Relaxed structures from a DFT study of As substituting for Si at the coincidence interface of Si-terminated CoSi2(111) with Ti(0001)

They can include metastable forms and reference structures, such as a clean host or a free molecule. Learned potentials proposed many of the starting structures, and made any amorphous part.

A periodic cell (AsCo35Si69Ti48), relaxed in r2SCAN with the first 33 atoms held:
153
Lattice="9.3964 3.255 0 -7.5171 6.51 0 0 0 24.5495" pbc="T T T"
Ti -2.582 3.976 19.993
Ti -0.262 5.551 19.993
Ti -2.786 6.772 19.993
Ti 3.938 2.813 20.149
Ti 2.344 4.962 20.149
Ti 5.002 5.268 20.149
Ti 0.181 2.94 20.342
Ti -5.064 4.898 20.342
Ti -0.746 8.461 20.342
Ti 1.876 1.006 20.948
Ti 7.598 4.386 20.948
Ti 1.81 7.652 20.948
Si 1.96 3.298 22.224
Si 5.571 3.313 22.224
Si 3.753 6.433 22.224
Si 0.003 0.008 22.316
Si -1.723 3.297 22.284
Si -3.803 6.368 22.284
Si -0.104 6.634 22.284
Co 3.776 2.086 22.809
Co -1.877 5.433 22.825
Co 1.795 5.466 22.809
Co 5.712 5.491 22.809
Co 0.103 2.148 22.915
Co -5.711 5.361 22.915
Co -0.022 8.79 22.915
Si -3.765 4.341 23.73
Si 0.013 4.343 23.73
Si 3.761 4.348 23.66
Si -1.878 7.614 23.73
Si 1.922 1.044 23.759
Si 7.541 4.407 23.759
Si 1.82 7.592 23.759
Si 3.771 2.169 0.638
Si -1.873 5.435 0.64
Si 1.875 5.436 0.638
Si 5.653 5.445 0.64
Si 0.031 2.184 0.686
Si -5.639 5.413 0.686
Si -0.007 8.708 0.686
Co -3.746 4.347 1.439
Co 0.007 4.357 1.438
Co 3.767 4.35 1.371
Co -1.877 7.601 1.44
Co 1.908 1.088 1.451
Co 7.522 4.371 1.452
Co 1.871 7.59 1.451
Si 0.009 0.009 2.211
Si -1.868 3.278 2.213
Si 1.895 3.269 2.2
Si 5.639 3.269 2.202
Si -3.741 6.51 2.218
Si -0.004 6.516 2.217
Si 3.766 6.511 2.204
Si 1.895 1.095 3.747
Si -3.747 4.35 3.743
Si 0.019 4.359 3.741
Si 3.774 4.355 3.706
Si 7.534 4.358 3.748
Si -1.871 7.612 3.743
Si 1.888 7.607 3.747
Co 0.016 0.01 4.506
Co -1.859 3.272 4.507
Co 1.902 3.269 4.496
Co 5.651 3.275 4.5
Co -3.749 6.518 4.514
Co 0.009 6.53 4.513
Co 3.766 6.517 4.504
Si 0.02 2.181 5.261
Si 3.777 2.182 5.269
Si -5.626 5.431 5.277
Si -1.866 5.439 5.274
Si 1.888 5.434 5.271
Si 5.652 5.443 5.265
Si 0.013 8.698 5.275
Si 0.025 0.009 6.801
Si -1.851 3.283 6.798
Si 1.907 3.261 6.794
Si 5.662 3.284 6.799
Si -3.738 6.52 6.807
Si 0.009 6.536 6.805
Si 3.76 6.52 6.804
Co 0.027 2.182 7.554
Co 3.797 2.175 7.579
Co -5.613 5.431 7.585
Co -1.859 5.45 7.578
Co 1.862 5.426 7.583
Co 5.668 5.47 7.57
Co 0.019 8.704 7.582
Si 3.781 4.361 8.27
Si 1.909 1.097 8.354
Si -0.017 4.332 8.39
Si -3.731 4.38 8.397
Si 7.535 4.363 8.364
Si -1.838 7.612 8.388
Si 1.902 7.607 8.356
Si 0.027 2.137 9.784
Si 3.814 2.169 9.841
Si 1.86 5.421 9.83
Si -5.613 5.461 9.846
Si -1.868 5.485 9.831
Si 5.648 5.468 9.814
Si 0.048 8.701 9.83
Co 3.771 4.372 10.557
Co 1.886 1.118 10.694
Co 7.538 4.327 10.707
Co 1.928 7.6 10.697
Co -0.116 4.247 10.774
Co -3.747 4.481 10.771
Co -1.755 7.597 10.768
Si 1.964 3.325 11.3
Si 5.589 3.309 11.342
Si 3.802 6.487 11.321
Si 0.171 6.351 11.392
Si -7.492 6.496 11.383
Si -3.692 6.732 11.425
As -2.184 3.158 11.739
Ti -0.02 2.31 12.47
Ti -0.069 8.505 12.564
Ti -5.48 5.504 12.666
Ti -1.84 5.497 12.742
Ti 3.797 4.335 13.205
Ti 2.359 1.684 13.329
Ti 2.124 6.951 13.308
Ti 6.825 4.411 13.433
Ti 0.976 4.607 13.443
Ti 4.917 1.741 13.455
Ti 5.324 6.638 13.503
Ti 9.212 3.402 14.166
Ti -1.867 3.64 15.147
Ti -3.254 6.107 15.188
Ti -0.502 6.07 15.262
Ti 0.626 2.829 15.394
Ti -0.893 8.712 15.404
Ti 2.779 5.462 15.522
Ti 4.078 7.763 15.484
Ti 3.353 2.837 15.61
Ti 5.467 4.651 15.578
Ti -5.739 7.114 15.893
Ti 1.566 7.857 15.892
Ti 8.357 4.017 16.43
Ti -2.75 8.002 17.442
Ti -3.774 3.303 17.456
Ti 0.91 4.824 17.461
Ti -1.935 5.372 17.662
Ti 3.76 4.434 17.896
Ti -1.101 2.714 17.982
Ti -4.647 6.094 18.024
Ti 0.002 7.49 17.961
Ti 1.843 2.204 18.166
Ti 6.428 3.749 18.17
Ti 2.782 7.034 18.224
Ti -7.492 6.516 18.983

A periodic cell (AsCo35Si69Ti48), relaxed in r2SCAN with the first 33 atoms held:
153
Lattice="9.3964 3.255 0 -7.5171 6.51 0 0 0 24.5495" pbc="T T T"
Ti -2.582 3.976 19.993
Ti -0.262 5.551 19.993
Ti -2.786 6.772 19.993
Ti 3.938 2.813 20.149
Ti 2.344 4.962 20.149
Ti 5.002 5.268 20.149
Ti 0.181 2.94 20.342
Ti -5.064 4.898 20.342
Ti -0.746 8.461 20.342
Ti 1.876 1.006 20.948
Ti 7.598 4.386 20.948
Ti 1.81 7.652 20.948
Si 1.96 3.298 22.224
Si 5.571 3.313 22.224
Si 3.753 6.433 22.224
Si 0.003 0.008 22.316
Si -1.723 3.297 22.284
Si -3.803 6.368 22.284
Si -0.104 6.634 22.284
Co 3.776 2.086 22.809
Co -1.877 5.433 22.825
Co 1.795 5.466 22.809
Co 5.712 5.491 22.809
Co 0.103 2.148 22.915
Co -5.711 5.361 22.915
Co -0.022 8.79 22.915
Si -3.765 4.341 23.73
Si 0.013 4.343 23.73
Si 3.761 4.348 23.66
Si -1.878 7.614 23.73
Si 1.922 1.044 23.759
Si 7.541 4.407 23.759
Si 1.82 7.592 23.759
Si 3.769 2.168 0.638
Si -1.875 5.433 0.64
Si 1.872 5.434 0.638
Si 5.65 5.443 0.639
Si 0.029 2.182 0.685
Si -5.641 5.411 0.686
Si -0.009 8.707 0.686
Co 1.905 1.086 1.45
Co -3.748 4.345 1.44
Co 3.764 4.348 1.369
Co 0.003 4.355 1.438
Co -1.88 7.599 1.438
Co 7.519 4.369 1.452
Co 1.868 7.588 1.451
Si 0.006 0.006 2.211
Si -1.872 3.275 2.215
Si 1.891 3.267 2.197
Si 5.636 3.267 2.2
Si -3.744 6.508 2.215
Si -0.008 6.514 2.215
Si 3.762 6.508 2.203
Si 1.891 1.091 3.744
Si -3.753 4.343 3.742
Si 3.767 4.35 3.704
Si 0.011 4.354 3.74
Si 7.529 4.353 3.747
Si -1.877 7.608 3.741
Si 1.883 7.604 3.747
Co 0.013 0.007 4.505
Co -1.866 3.265 4.511
Co 1.893 3.265 4.493
Co 5.644 3.271 4.498
Co -3.754 6.511 4.51
Co 0.003 6.526 4.51
Co 3.759 6.511 4.502
Si 0.014 2.176 5.263
Si 3.769 2.176 5.26
Si -5.631 5.425 5.276
Si -1.872 5.432 5.272
Si 1.879 5.429 5.271
Si 5.644 5.437 5.267
Si 0.008 8.695 5.269
Si -1.863 3.273 6.803
Si 1.892 3.254 6.79
Si 5.649 3.278 6.796
Si -7.493 6.513 6.8
Si -3.743 6.511 6.802
Si 0 6.534 6.8
Si 3.746 6.509 6.8
Co 0.018 2.172 7.559
Co 3.779 2.167 7.565
Co -5.614 5.418 7.583
Co -1.862 5.442 7.575
Co 1.845 5.418 7.584
Co 5.649 5.459 7.572
Co 0.014 8.707 7.572
Si 3.765 4.352 8.267
Si 1.893 7.598 8.348
Si 1.891 1.086 8.352
Si -0.027 4.316 8.4
Si -3.73 4.368 8.397
Si 7.525 4.369 8.366
Si -1.851 7.611 8.361
Si 0.017 2.131 9.813
Si 3.78 2.167 9.818
Si -5.616 5.434 9.831
Si 1.841 5.4 9.832
Si -1.876 5.471 9.825
Si 5.635 5.47 9.826
Si 0.051 8.714 9.805
Co 3.723 4.35 10.556
Co 1.869 1.089 10.695
Co 7.523 4.351 10.711
Co -1.767 7.608 10.719
Co 1.919 7.588 10.686
Co -0.151 4.218 10.802
Co -3.73 4.454 10.782
Si 1.904 3.273 11.331
Si 5.558 3.325 11.277
Si 0.14 6.343 11.34
Si 3.799 6.458 11.331
Si -3.687 6.743 11.383
Si 1.873 9.748 11.38
As -2.126 3.177 11.829
Ti -0.126 8.501 12.471
Ti -5.471 5.478 12.556
Ti -0.011 2.174 12.703
Ti -1.881 5.583 12.755
Ti 3.695 4.42 13.202
Ti 2.069 6.978 13.312
Ti 2.453 1.575 13.356
Ti 4.976 1.915 13.435
Ti 6.692 4.379 13.377
Ti 0.881 4.657 13.387
Ti 5.346 6.672 13.547
Ti 1.809 9.473 14.183
Ti -1.786 3.959 15.155
Ti -0.336 6.372 15.162
Ti -3.157 6.393 15.267
Ti 0.671 3.033 15.449
Ti -5.25 4.719 15.418
Ti 6.623 2.418 15.469
Ti 3.307 2.94 15.534
Ti 2.624 5.717 15.533
Ti 5.252 4.779 15.639
Ti 1.677 0.746 15.923
Ti -1.401 1.304 15.859
Ti 1.721 8.505 16.468
Ti -3.653 3.452 17.416
Ti 4.779 1.688 17.512
Ti 0.926 4.897 17.476
Ti -1.799 5.461 17.644
Ti 3.671 4.317 17.89
Ti -1.043 2.752 17.979
Ti -4.629 6.069 17.952
Ti 0.096 7.49 18.015
Ti 1.923 2.197 18.224
Ti 6.611 3.799 18.182
Ti 2.974 6.948 18.162
Ti 0.003 0.05 18.989

A slab (AsCo35Si69Ti48, net moment 7.4 μB), relaxed in r2SCAN with the first 33 atoms held:
153
Lattice="9.3964 3.255 0 -7.5171 6.51 0 0 0 35.7" pbc="T T F"
Ti -2.58 3.977 13.349
Ti -0.26 5.552 13.349
Ti -2.784 6.773 13.349
Ti 3.94 2.814 13.506
Ti 2.346 4.963 13.506
Ti 5.004 5.27 13.506
Ti 0.183 2.941 13.698
Ti -5.062 4.899 13.698
Ti -0.744 8.462 13.698
Ti 1.878 1.007 14.305
Ti 7.6 4.387 14.305
Ti 1.812 7.653 14.305
Si -1.721 3.299 15.64
Si 1.962 3.299 15.58
Si 5.573 3.314 15.58
Si -3.801 6.369 15.64
Si 3.755 6.434 15.58
Si -0.102 6.635 15.64
Si 0.005 0.009 15.672
Co 3.778 2.088 16.165
Co -1.875 5.434 16.181
Co 1.797 5.467 16.165
Co 5.714 5.493 16.165
Co 0.105 2.149 16.272
Co -5.709 5.362 16.272
Co -0.02 8.791 16.272
Si 3.763 4.349 17.016
Si 1.924 1.046 17.115
Si -3.763 4.343 17.086
Si 0.015 4.344 17.086
Si 7.544 4.408 17.115
Si -1.876 7.615 17.086
Si 1.822 7.593 17.115
As 2.173 1.026 5.154
Ti -5.23 4.755 6.021
Ti -1.844 3.825 6.102
Ti -3.012 6.679 6.074
Ti -0.41 0.984 6.3
Ti -0.173 6.287 6.415
Ti 3.78 2.757 6.527
Ti 5.305 5.431 6.487
Ti 1.025 2.953 6.567
Ti 2.408 5.511 6.591
Ti 6.56 2.788 6.81
Ti 1.727 8.379 7.393
Ti -5.386 6.697 7.623
Ti -3.272 4.895 8.248
Ti -2.116 2.221 8.384
Ti -0.449 4.375 8.415
Ti -1.59 7.194 8.476
Ti 3.902 6.571 8.595
Ti 2.339 3.968 8.72
Ti 5.112 3.907 8.776
Ti 1.105 6.502 9.101
Ti 3.525 1.638 9.2
Ti 0.576 1.671 9.187
Ti 7.765 2.92 9.409
Ti 2.845 8.752 9.886
Ti -3.695 3.303 10.743
Ti -1.621 5.446 10.816
Ti -4.218 6.012 11.027
Ti 3.895 4.24 11.096
Ti -1.018 2.737 11.153
Ti 1.057 4.391 11.156
Ti -2.202 8.262 11.159
Ti 2.95 6.673 11.455
Ti 0.502 7.488 11.638
Ti 2.1 1.834 11.671
Ti 6.696 4.05 11.661
Ti -7.449 6.521 12.358
Si 3.769 2.168 18.546
Si -1.877 5.436 18.544
Si 1.87 5.434 18.545
Si 5.651 5.447 18.545
Si 0.028 2.18 18.59
Si -5.645 5.411 18.589
Si -0.009 8.709 18.59
Co -0.003 4.354 19.348
Co 3.764 4.351 19.279
Co 1.905 1.083 19.362
Co -3.75 4.349 19.352
Co 7.517 4.372 19.365
Co -1.878 7.601 19.352
Co 1.864 7.586 19.365
Si 0.003 0.006 20.12
Si -1.876 3.276 20.135
Si 1.889 3.267 20.103
Si 5.635 3.268 20.113
Si -3.743 6.51 20.134
Si -0.01 6.512 20.133
Si 3.762 6.511 20.116
Si 3.764 4.351 21.616
Si 1.887 1.089 21.659
Si -3.753 4.346 21.659
Si 0.004 4.351 21.653
Si 7.523 4.354 21.663
Si -1.879 7.605 21.658
Si 1.88 7.601 21.663
Co 0.006 0.006 22.419
Co -1.873 3.265 22.436
Co 1.889 3.264 22.392
Co 5.638 3.269 22.414
Co -3.755 6.513 22.435
Co 0 6.52 22.432
Co 3.763 6.513 22.418
Si 0.012 2.178 23.168
Si 3.761 2.18 23.165
Si -5.636 5.426 23.187
Si -1.876 5.432 23.193
Si 1.883 5.427 23.164
Si 5.64 5.433 23.184
Si 0 8.691 23.182
Si 0.001 0.001 24.72
Si -1.883 3.261 24.737
Si 1.883 3.261 24.691
Si 5.645 3.262 24.719
Si -3.75 6.51 24.736
Si 0 6.521 24.729
Si 3.763 6.523 24.727
Co 0.007 2.172 25.465
Co 3.764 2.179 25.462
Co -5.637 5.437 25.5
Co -1.868 5.428 25.505
Co 1.879 5.429 25.462
Co 5.633 5.425 25.497
Co 0.001 8.687 25.492
Si 1.887 1.1 26.25
Si 3.75 4.34 26.247
Si -3.756 4.343 26.257
Si 0.013 4.335 26.253
Si 7.522 4.35 26.262
Si -1.881 7.6 26.265
Si 1.885 7.595 26.261
Si -0.01 2.166 27.756
Si 3.773 2.168 27.753
Si -1.837 5.401 27.805
Si 1.88 5.447 27.754
Si 5.595 5.407 27.8
Si -5.634 5.478 27.802
Si 0.002 8.686 27.788
Co 1.886 1.145 28.528
Co -3.757 4.342 28.532
Co 0.051 4.313 28.528
Co 3.709 4.316 28.523
Co 7.508 4.346 28.55
Co -1.875 7.588 28.553
Co 1.887 7.608 28.551
Si -1.897 3.265 29.16
Si 5.645 3.257 29.173
Si 9.393 3.255 29.176
Si -3.75 6.49 29.161
Si 0.001 6.52 29.175
Si 3.774 6.527 29.158

A slab (Co35Si70Ti48, net moment 9.2 μB), relaxed in r2SCAN with the first 33 atoms held:
153
Lattice="9.3964 3.255 0 -7.5171 6.51 0 0 0 35.7" pbc="T T F"
Ti -2.58 3.977 13.349
Ti -0.26 5.552 13.349
Ti -2.784 6.773 13.349
Ti 3.94 2.814 13.506
Ti 2.346 4.963 13.506
Ti 5.004 5.27 13.506
Ti 0.183 2.941 13.698
Ti -5.062 4.899 13.698
Ti -0.744 8.462 13.698
Ti 1.878 1.007 14.305
Ti 7.6 4.387 14.305
Ti 1.812 7.653 14.305
Si -1.721 3.299 15.64
Si 1.962 3.299 15.58
Si 5.573 3.314 15.58
Si -3.801 6.369 15.64
Si 3.755 6.434 15.58
Si -0.102 6.635 15.64
Si 0.005 0.009 15.672
Co 3.778 2.088 16.165
Co -1.875 5.434 16.181
Co 1.797 5.467 16.165
Co 5.714 5.493 16.165
Co 0.105 2.149 16.272
Co -5.709 5.362 16.272
Co -0.02 8.791 16.272
Si 3.763 4.349 17.016
Si 1.924 1.046 17.115
Si -3.763 4.343 17.086
Si 0.015 4.344 17.086
Si 7.544 4.408 17.115
Si -1.876 7.615 17.086
Si 1.822 7.593 17.115
Ti -5.052 4.466 6.085
Ti 5.391 5.042 6.346
Ti 3.555 2.702 6.365
Ti -2.184 3.798 6.364
Ti -0.171 5.954 6.442
Ti 2.491 5.31 6.54
Ti -2.943 6.647 6.48
Ti 0.715 2.993 6.642
Ti 6.532 2.285 6.663
Ti -1.069 1.014 6.789
Ti -5.712 6.856 7.096
Ti 1.807 8.045 7.113
Ti -3.516 5.012 8.524
Ti 4.031 6.205 8.528
Ti 5.075 3.48 8.576
Ti -0.643 4.269 8.603
Ti -2.511 2.262 8.723
Ti 2.281 3.681 8.724
Ti -1.359 7.083 8.722
Ti 3.462 1.236 8.843
Ti 1.302 6.312 8.969
Ti 0.39 1.595 9.185
Ti 7.892 2.789 9.217
Ti 3.059 8.707 9.573
Ti -3.926 3.422 10.944
Ti 4.976 1.825 11.05
Ti 3.801 4.368 11.004
Ti -1.819 5.439 11.02
Ti 0.944 4.54 11.106
Ti -4.415 6.147 11.25
Ti -1.135 2.762 11.264
Ti 0.16 7.479 11.37
Ti 6.636 3.958 11.524
Ti 2.011 2.029 11.56
Ti 2.726 6.901 11.579
Ti -7.461 6.498 12.206
Si 3.769 2.168 18.545
Si -1.874 5.434 18.545
Si 1.871 5.435 18.544
Si 5.65 5.446 18.544
Si 0.029 2.181 18.59
Si -5.644 5.413 18.59
Si -0.009 8.71 18.589
Co 3.763 4.349 19.281
Co 1.906 1.086 19.364
Co -3.749 4.348 19.35
Co 0.002 4.354 19.351
Co 7.517 4.372 19.364
Co -1.878 7.6 19.35
Co 1.866 7.588 19.364
Si 0.004 0.008 20.119
Si -1.874 3.277 20.131
Si 1.891 3.267 20.111
Si 5.636 3.268 20.111
Si -3.743 6.51 20.13
Si -0.008 6.512 20.131
Si 3.763 6.511 20.111
Si 3.763 4.35 21.62
Si 1.886 1.092 21.662
Si -3.753 4.347 21.657
Si 0.007 4.352 21.657
Si 7.522 4.354 21.662
Si -1.878 7.605 21.657
Si 1.88 7.603 21.663
Co 0.004 0.009 22.416
Co -1.871 3.265 22.428
Co 1.89 3.265 22.41
Co 5.637 3.267 22.41
Co -3.756 6.514 22.427
Co 0.001 6.521 22.428
Co 3.762 6.512 22.41
Si 0.009 2.178 23.175
Si 3.763 2.177 23.172
Si -5.637 5.427 23.175
Si -1.877 5.433 23.181
Si 1.882 5.431 23.172
Si 5.64 5.433 23.172
Si 0 8.692 23.175
Si 0.003 0.006 24.721
Si -1.876 3.262 24.729
Si 1.883 3.261 24.718
Si 5.639 3.261 24.718
Si -3.756 6.514 24.728
Si 0 6.516 24.729
Si 3.761 6.514 24.718
Co 0.005 2.176 25.477
Co 3.761 2.175 25.474
Co -5.636 5.427 25.477
Co -1.878 5.43 25.483
Co 1.881 5.429 25.475
Co 5.64 5.43 25.475
Co 0.001 8.687 25.477
Si 1.883 1.087 26.262
Si -3.756 4.342 26.265
Si 0.004 4.343 26.265
Si 3.762 4.343 26.259
Si 7.521 4.344 26.262
Si -1.876 7.6 26.265
Si 1.881 7.598 26.264
Si 0.002 2.174 27.779
Si 3.76 2.174 27.778
Si -5.637 5.428 27.779
Si -1.878 5.429 27.783
Si 1.88 5.43 27.779
Si 5.64 5.429 27.778
Si 0.001 8.685 27.78
Co 1.882 1.087 28.549
Co 3.76 4.343 28.546
Co 7.519 4.343 28.55
Co -3.757 4.341 28.552
Co 0.003 4.342 28.552
Co -1.878 7.599 28.552
Co 1.88 7.597 28.551
Si 0.002 0.003 29.205
Si -1.877 3.258 29.206
Si 1.882 3.257 29.203
Si 5.639 3.259 29.203
Si -3.757 6.512 29.206
Si 0.001 6.513 29.206
Si 3.76 6.512 29.204

A slab (AsCo35Si69Ti48, net moment 16.5 μB), relaxed in r2SCAN with the first 33 atoms held:
153
Lattice="9.3964 3.255 0 -7.5171 6.51 0 0 0 35.7" pbc="T T F"
Ti -2.58 3.977 13.349
Ti -0.26 5.552 13.349
Ti -2.784 6.773 13.349
Ti 3.94 2.814 13.506
Ti 2.346 4.963 13.506
Ti 5.004 5.27 13.506
Ti 0.183 2.941 13.698
Ti -5.062 4.899 13.698
Ti -0.744 8.462 13.698
Ti 1.878 1.007 14.305
Ti 7.6 4.387 14.305
Ti 1.812 7.653 14.305
Si -1.721 3.299 15.64
Si 1.962 3.299 15.58
Si 5.573 3.314 15.58
Si -3.801 6.369 15.64
Si 3.755 6.434 15.58
Si -0.102 6.635 15.64
Si 0.005 0.009 15.672
Co 3.778 2.088 16.165
Co -1.875 5.434 16.181
Co 1.797 5.467 16.165
Co 5.714 5.493 16.165
Co 0.105 2.149 16.272
Co -5.709 5.362 16.272
Co -0.02 8.791 16.272
Si 3.763 4.349 17.016
Si 1.924 1.046 17.115
Si -3.763 4.343 17.086
Si 0.015 4.344 17.086
Si 7.544 4.408 17.115
Si -1.876 7.615 17.086
Si 1.822 7.593 17.115
Ti 4.75 1.664 6.498
Ti 3.767 4.343 6.508
Ti 0.954 4.829 6.501
Ti -1.875 5.428 6.534
Ti 5.591 6.535 6.502
Ti 1.882 2.103 6.63
Ti -0.95 2.659 6.594
Ti 6.648 3.834 6.628
Ti -4.737 6.016 6.59
Ti 2.766 7.093 6.625
Ti 0.066 7.612 6.587
Ti 0.006 0.005 6.836
Ti -2.205 3.781 8.728
Ti -0.282 5.967 8.725
Ti -3.138 6.539 8.726
Ti 3.419 2.722 8.752
Ti 0.632 3.263 8.766
Ti -5.004 4.343 8.763
Ti 5.342 4.854 8.754
Ti 2.533 5.454 8.751
Ti -1.251 8.68 8.759
Ti 1.553 0.583 9.03
Ti 8.126 4.312 9.03
Ti 1.61 8.135 9.022
Ti 4.796 1.743 11.082
Ti 3.764 4.347 11.101
Ti 0.992 4.76 11.082
Ti -1.875 5.434 11.13
Ti 5.503 6.542 11.082
Ti -0.971 2.744 11.267
Ti -4.655 5.995 11.266
Ti 0.004 7.56 11.266
Ti 1.921 2.112 11.478
Ti 6.622 3.871 11.481
Ti 2.748 7.063 11.48
Ti 0.005 0.011 12.13
Si 3.77 2.167 18.546
Si -1.875 5.434 18.546
Si 1.871 5.435 18.546
Si 5.651 5.446 18.545
Si 0.029 2.18 18.591
Si -5.643 5.411 18.59
Si -0.008 8.709 18.59
Co 3.765 4.35 19.279
Co 0.001 4.354 19.349
Co 1.907 1.084 19.362
Co -3.749 4.348 19.35
Co 7.518 4.371 19.363
Co -1.877 7.6 19.35
Co 1.867 7.588 19.363
Si 0.004 0.007 20.119
Si -1.874 3.276 20.131
Si 1.892 3.267 20.104
Si 5.636 3.267 20.111
Si -3.742 6.509 20.13
Si -0.007 6.513 20.13
Si 3.763 6.51 20.112
Si 3.764 4.349 21.619
Si 1.887 1.091 21.662
Si -3.753 4.346 21.658
Si 0.006 4.351 21.656
Si 7.522 4.352 21.663
Si -1.876 7.604 21.658
Si 1.881 7.604 21.663
Co 0.005 0.009 22.416
Co -1.871 3.263 22.428
Co 1.89 3.264 22.398
Co 5.636 3.266 22.41
Co -3.755 6.514 22.427
Co 0.003 6.519 22.427
Co 3.761 6.511 22.41
Si 0.011 2.179 23.178
Si 3.761 2.178 23.175
Si -5.637 5.426 23.178
Si -1.876 5.431 23.184
Si 1.883 5.427 23.175
Si 5.64 5.432 23.175
Si 0 8.691 23.177
Si 0.003 0.007 24.719
Si -1.874 3.262 24.73
Si 1.884 3.261 24.7
Si 5.638 3.259 24.717
Si -3.757 6.515 24.73
Si 0.004 6.514 24.727
Si 3.761 6.512 24.721
Co 0.011 2.178 25.481
Co 3.757 2.179 25.478
Co -5.638 5.427 25.478
Co -1.876 5.432 25.484
Co 1.881 5.422 25.479
Co 5.642 5.427 25.477
Co 0.002 8.686 25.478
Si 1.884 1.082 26.271
Si -3.756 4.342 26.264
Si 0 4.345 26.273
Si 3.766 4.345 26.269
Si 7.522 4.345 26.262
Si -1.877 7.599 26.265
Si 1.883 7.596 26.262
Si -0.001 2.172 27.763
Si 3.764 2.171 27.762
Si -5.639 5.44 27.782
Si -1.865 5.425 27.786
Si 1.883 5.434 27.763
Si 5.631 5.42 27.781
Si 0.003 8.684 27.78
Co -3.756 4.341 28.546
Co 1.881 1.097 28.566
Co 0.015 4.338 28.567
Co 3.753 4.334 28.563
Co 7.536 4.351 28.552
Co -1.892 7.607 28.555
Co 1.881 7.58 28.553
Si -1.891 3.263 29.19
Si 5.66 3.265 29.191
Si -3.753 6.496 29.191
Si -0.013 6.527 29.194
Si 3.771 6.522 29.19
Si 1.877 9.747 29.194
As 1.883 3.257 29.446
